Relaxed surfaces of Ag2HgGeSe2S2 (Pmn21)

Miller indices refer to the conventional cell with roughly a = 8.3 Å, b = 7.1 Å, c = 6.8 Å. A slab's termination, or an adsorbate's site, needn't be the most stable one. Unless it was free, the lattice is the bulk crystal's, which may come from another functional.

A (010) slab (8 Ag, 4 Ge, 4 Hg, 8 S and 8 Se atoms), relaxed in r2SCAN:
32
Lattice="6.7667 0 0 0 8.1407 0 0 0 26.4703" pbc="T T F"
Se 4.102 1.868 7.07
Se 4.102 6.273 7.07
Ag 6.494 2.057 7.949
Ag 6.494 6.083 7.949
S 1.151 0 8.284
Ge 3.406 0 8.371
Hg 3.644 4.07 8.482
S 0.897 4.07 8.836
S 4.2 0 10.457
Hg 0.066 0 10.637
Ge 0.026 4.07 10.885
S 4.551 4.07 10.898
Ag 3.377 1.994 11.777
Ag 3.377 6.147 11.777
Se 0.774 2.157 12.09
Se 0.774 5.984 12.09
Se 4.157 1.913 14.38
Se 4.157 6.228 14.38
Ag 6.761 2.076 14.693
Ag 6.761 6.064 14.693
S 1.168 0 15.572
Ge 3.41 0 15.585
Hg 3.449 4.07 15.833
S 0.817 4.07 16.013
S 4.281 0 17.635
Hg 0.26 0 17.988
Ge 0.022 4.07 18.099
S 4.534 4.07 18.186
Ag 3.11 2.013 18.521
Ag 3.11 6.128 18.521
Se 0.718 2.203 19.4
Se 0.718 5.938 19.4

A (120) slab (16 Ag, 8 Ge, 8 Hg, 16 S and 16 Se atoms), relaxed in r2SCAN with the first 26 atoms held:
64
Lattice="6.7667 0 0 0 17.8092 0 0 0 28.6234" pbc="T T F"
Se 0.758 2.968 11.527
Se 4.141 7.647 12.038
Ag 6.754 7.574 12.313
S 1.134 9.844 12.308
Ge 3.372 9.874 12.376
Ge 6.756 14.581 12.949
S 4.518 14.611 13.017
Ag 3.371 16.881 13.012
Se 0.758 16.808 13.287
Se 4.141 3.677 13.798
Ag 6.754 3.93 13.928
Hg 3.397 6.233 14.205
S 0.79 6.295 14.347
S 4.173 10.717 14.277
Hg 0.013 10.78 14.419
Ag 3.371 13.082 14.696
Se 0.758 13.335 14.826
Se 4.141 0.205 15.337
Ag 6.754 0.131 15.612
S 1.134 2.402 15.607
Ge 3.372 2.432 15.674
Ge 6.756 7.138 16.248
S 4.518 7.168 16.315
Ag 3.371 9.438 16.311
Se 0.758 9.365 16.585
Se 4.141 14.044 17.096
Se 4.172 0.594 7.212
S 0.71 3.592 7.71
Ag 6.535 1.309 7.93
Hg 2.964 2.699 8.048
Se 4.078 14.985 8.694
S 1.143 17.264 8.96
Ge 3.394 17.198 9.125
S 4.475 4.287 9.495
Ag 6.493 15.274 9.476
Ge 6.731 4.349 9.706
Se 0.555 6.573 9.903
Ag 2.991 6.051 10.311
Se 4.075 10.993 10.397
Hg 3.582 13.534 10.882
S 4.14 0.376 10.987
Hg 0.003 0.424 11.134
Ag 6.471 11.52 11.103
S 0.853 13.734 11.085
Ag 3.388 2.862 11.297
Ag 0.005 14.151 17.327
S 4.237 3.278 17.538
Ag 3.088 5.493 17.521
Hg 3.386 16.588 17.49
S 0.757 16.636 17.636
Hg 0.199 3.479 17.741
Se 0.692 6.019 18.227
Ag 6.374 10.961 18.312
Se 3.938 10.44 18.721
Ge 3.348 12.663 18.918
Ag 3.11 1.739 19.147
S 1.091 12.725 19.128
Ge 0.01 17.623 19.499
S 4.526 17.557 19.663
Se 0.695 2.027 19.93
Hg 6.347 14.313 20.575
Ag 3.151 15.703 20.694
S 4.093 13.421 20.914
Se 0.789 16.418 21.412

A (230) slab (20 Ag, 10 Ge, 10 Hg, 20 S and 20 Se atoms), relaxed in r2SCAN with the first 44 atoms held:
80
Lattice="6.7667 0 0 0 28.3684 0 0 0 26.7237" pbc="T T F"
Hg 0.013 0.519 11.133
Ag 3.371 2.838 11.14
Se 0.758 3.104 11.24
Se 4.141 7.81 11.203
S 1.134 10.024 11.216
Ge 3.372 10.062 11.28
Ge 6.756 14.803 11.302
Se 4.141 21.76 11.342
S 4.518 14.84 11.366
Se 0.758 17.054 11.378
Ag 6.754 22.027 11.442
Hg 3.397 24.346 11.449
Ag 6.754 7.77 11.485
S 0.79 24.425 11.583
S 4.173 11.12 13.07
Hg 0.013 11.199 13.204
Ag 3.371 13.518 13.211
Ag 3.371 27.775 13.168
Se 0.758 13.784 13.311
Se 4.141 18.49 13.274
S 1.134 20.704 13.287
Se 4.141 4.072 13.413
Ge 3.372 20.742 13.351
S 4.518 25.52 13.437
Ge 6.756 25.483 13.373
Se 0.758 27.734 13.449
Ag 6.754 4.338 13.513
Hg 3.397 6.657 13.52
Ag 6.754 18.45 13.556
S 0.79 6.736 13.654
S 4.173 21.8 15.141
Ag 3.371 10.086 15.239
Se 4.141 0.802 15.345
Hg 0.013 21.879 15.275
Ag 3.371 24.198 15.282
S 1.134 3.016 15.358
Ge 3.372 3.053 15.422
Ge 6.756 7.794 15.444
Se 0.758 24.464 15.382
S 4.518 7.832 15.507
Se 0.758 10.046 15.52
Se 4.141 14.752 15.484
Ag 6.754 15.018 15.584
Hg 3.397 17.337 15.591
Se 4.124 0.268 7.175
S 0.703 3.262 7.396
Ag 6.49 1.028 7.818
Hg 2.999 2.487 7.865
Se 4.046 25.379 9.067
S 1.121 27.696 9.069
S 4.45 4.161 9.192
Se 0.527 6.492 9.199
Se 4.107 11.012 9.227
Ge 3.375 27.633 9.21
Ge 6.717 4.253 9.274
S 0.723 13.85 9.418
Ag 2.968 6.054 9.659
Ag 6.461 25.783 9.799
Ag 6.52 11.602 9.858
Hg 3.076 13.285 9.96
S 4.147 0.402 10.971
Ag 3.184 16.787 11.642
Ag 6.568 1.068 15.082
S 0.764 17.454 15.752
Hg 6.459 4.571 16.763
Ag 3.136 6.254 16.866
Ag 3.077 20.441 16.925
Ag 6.351 11.801 17.064
S 4.106 4.006 17.306
Ge 3.334 13.603 17.45
Se 0.724 6.844 17.497
Se 3.91 11.364 17.524
S 1.067 13.695 17.532
Ge 6.759 18.592 17.514
S 4.504 18.528 17.655
Se 0.663 20.845 17.656
Hg 6.382 15.369 18.859
Ag 3.106 16.828 18.906
S 4.086 14.594 19.327
Se 0.741 17.587 19.549
